Relaxed structures: Fm-3m Ca(111) on Cmcm InVO4(010)

6 cells of Ca(111) on 2 of InVO4(010), with [1-21] along [001]; the film is strained by −2.4% and −2.7% in the plane and +0.5% along its normal. The learned potential PET-MAD placed the film on the substrate, for up to three pairs of terminations. DFT then relaxed up to 6 Å on each side of the interface, with the rest of the substrate held and the rest of the film rigid, and the same atoms of each slab alone.

The interface (Ca24In20O80V20), relaxed in r2SCAN+rVV10:
144
Lattice="0 6.6208 0 -11.5021 0 0 0 0 46.08" pbc="T T F"
O -8.62 3.614 6.899
O -2.869 3.614 6.899
O -8.618 6.29 6.873
O -2.867 6.29 6.873
V -8.63 4.961 7.781
V -2.878 4.961 7.781
O -10.195 4.968 8.8
O -7.081 4.967 8.823
O -4.444 4.968 8.8
O -1.33 4.967 8.823
In -5.759 3.351 9.113
In -0.008 3.351 9.113
In -5.761 6.582 9.111
In -0.01 6.582 9.111
O -10.162 1.654 9.163
O -7.106 1.655 9.161
O -4.411 1.654 9.163
O -1.355 1.655 9.161
V -8.633 1.656 10.119
V -2.882 1.656 10.119
O -8.629 0.321 11.101
O -2.878 0.321 11.101
O -8.631 2.993 11.1
O -2.88 2.993 11.1
O -11.5 3.579 11.217
O -5.749 3.579 11.217
O -5.75 6.355 11.216
O 0.001 6.355 11.216
V -5.75 4.967 12.122
V 0.001 4.967 12.122
O -10.026 4.966 13.074
O -7.227 4.966 13.074
O -4.275 4.966 13.074
O -1.476 4.966 13.074
In -8.627 0 13.257
In -2.876 0 13.257
In -8.627 3.31 13.257
In -2.876 3.31 13.257
O -10.026 1.655 13.44
O -7.227 1.655 13.44
O -4.275 1.655 13.44
O -1.476 1.655 13.44
V -5.751 1.655 14.42
V 0 1.655 14.42
O -5.751 0.284 15.367
O 0 0.284 15.367
O -5.751 3.027 15.367
O 0 3.027 15.367
O -8.627 3.594 15.371
O -2.876 3.594 15.371
O -8.627 6.337 15.371
O -2.876 6.337 15.371
V -8.627 4.966 16.318
V -2.876 4.966 16.318
O -10.102 4.966 17.297
O -7.151 4.966 17.297
O -4.351 4.966 17.297
O -1.4 4.966 17.297
In -5.751 0 17.48
In 0 0 17.48
In -5.751 3.31 17.48
In 0 3.31 17.48
O -10.102 1.655 17.664
O -7.151 1.655 17.664
O -4.351 1.655 17.664
O -1.4 1.655 17.664
V -8.627 1.655 18.643
V -2.876 1.655 18.643
O -8.627 0.284 19.59
O -2.876 0.284 19.59
O -8.627 3.027 19.59
O -2.876 3.027 19.59
O -5.751 3.594 19.594
O 0 3.594 19.594
O -5.751 6.337 19.594
O 0 6.337 19.594
V -5.751 4.966 20.541
V 0 4.966 20.541
O -10.026 4.966 21.52
O -7.227 4.966 21.52
O -4.275 4.966 21.52
O -1.476 4.966 21.52
In -8.627 0 21.704
In -2.876 0 21.704
In -8.627 3.31 21.704
In -2.876 3.31 21.704
O -10.026 1.655 21.887
O -7.227 1.655 21.887
O -4.275 1.655 21.887
O -1.476 1.655 21.887
V 0 1.765 22.836
V -5.751 1.723 22.91
O 0 3.259 23.543
O -5.75 3.177 23.734
O -8.623 3.599 23.831
O -2.88 3.6 23.831
O -8.536 6.381 23.787
O -2.966 6.382 23.787
O 0 0.606 24.047
O -5.751 0.542 24.084
V -8.618 5.012 24.719
V -2.885 5.012 24.719
In -0.001 3.366 25.725
O -10.074 5.115 25.718
O -1.429 5.116 25.719
In -5.75 3.309 25.91
O -7.377 4.984 25.983
O -4.126 4.984 25.982
In -0.001 0.348 26.152
In -5.753 0.164 26.354
O -8.459 1.122 26.846
O -3.046 1.121 26.848
Ca -9.059 5.534 27.695
Ca -2.444 5.532 27.695
O -9.75 3.341 28.245
O -1.758 3.34 28.249
V -8.684 1.978 28.256
V -2.822 1.975 28.258
O -7.265 2.269 29.22
O -4.24 2.259 29.224
O -9.469 0.784 29.29
O -2.031 0.78 29.289
Ca -0.002 2.044 29.28
Ca -5.748 3.767 29.604
Ca -3.732 0.748 30.814
Ca -7.763 0.76 30.811
Ca -11.489 4.231 33.416
Ca -7.634 4.176 33.46
Ca -3.839 4.173 33.461
Ca -9.618 0.926 33.965
Ca -5.738 0.883 33.953
Ca -1.855 0.925 33.957
Ca -9.572 3.107 36.973
Ca -5.738 3.107 36.973
Ca -1.904 3.107 36.973
Ca -11.489 6.418 36.973
Ca -7.655 6.418 36.973
Ca -3.821 6.418 36.973
Ca -11.491 2.016 40.141
Ca -7.657 2.016 40.141
Ca -3.823 2.016 40.141
Ca -9.574 5.327 40.141
Ca -5.74 5.327 40.141
Ca -1.906 5.327 40.141

The strained slab of Fm-3m Ca(111) alone (Ca24), relaxed in r2SCAN+rVV10:
24
Lattice="0 6.6208 0 -11.5021 0 0 0 0 23.04" pbc="T T F"
Ca -7.674 2.314 6.769
Ca -3.839 2.314 6.76
Ca -0.007 2.312 6.758
Ca -9.591 5.623 6.756
Ca -5.756 5.624 6.754
Ca -1.921 5.624 6.76
Ca -9.594 1.222 9.91
Ca -5.757 1.223 9.909
Ca -1.925 1.224 9.909
Ca -7.676 4.535 9.908
Ca -3.843 4.535 9.906
Ca -0.007 4.532 9.905
Ca -7.679 0.126 13.117
Ca -3.845 0.126 13.117
Ca -0.011 0.126 13.117
Ca -9.596 3.437 13.117
Ca -5.762 3.437 13.117
Ca -1.928 3.437 13.117
Ca -7.681 2.346 16.286
Ca -3.848 2.346 16.286
Ca -0.013 2.346 16.286
Ca -9.598 5.656 16.286
Ca -5.764 5.656 16.286
Ca -1.931 5.656 16.286
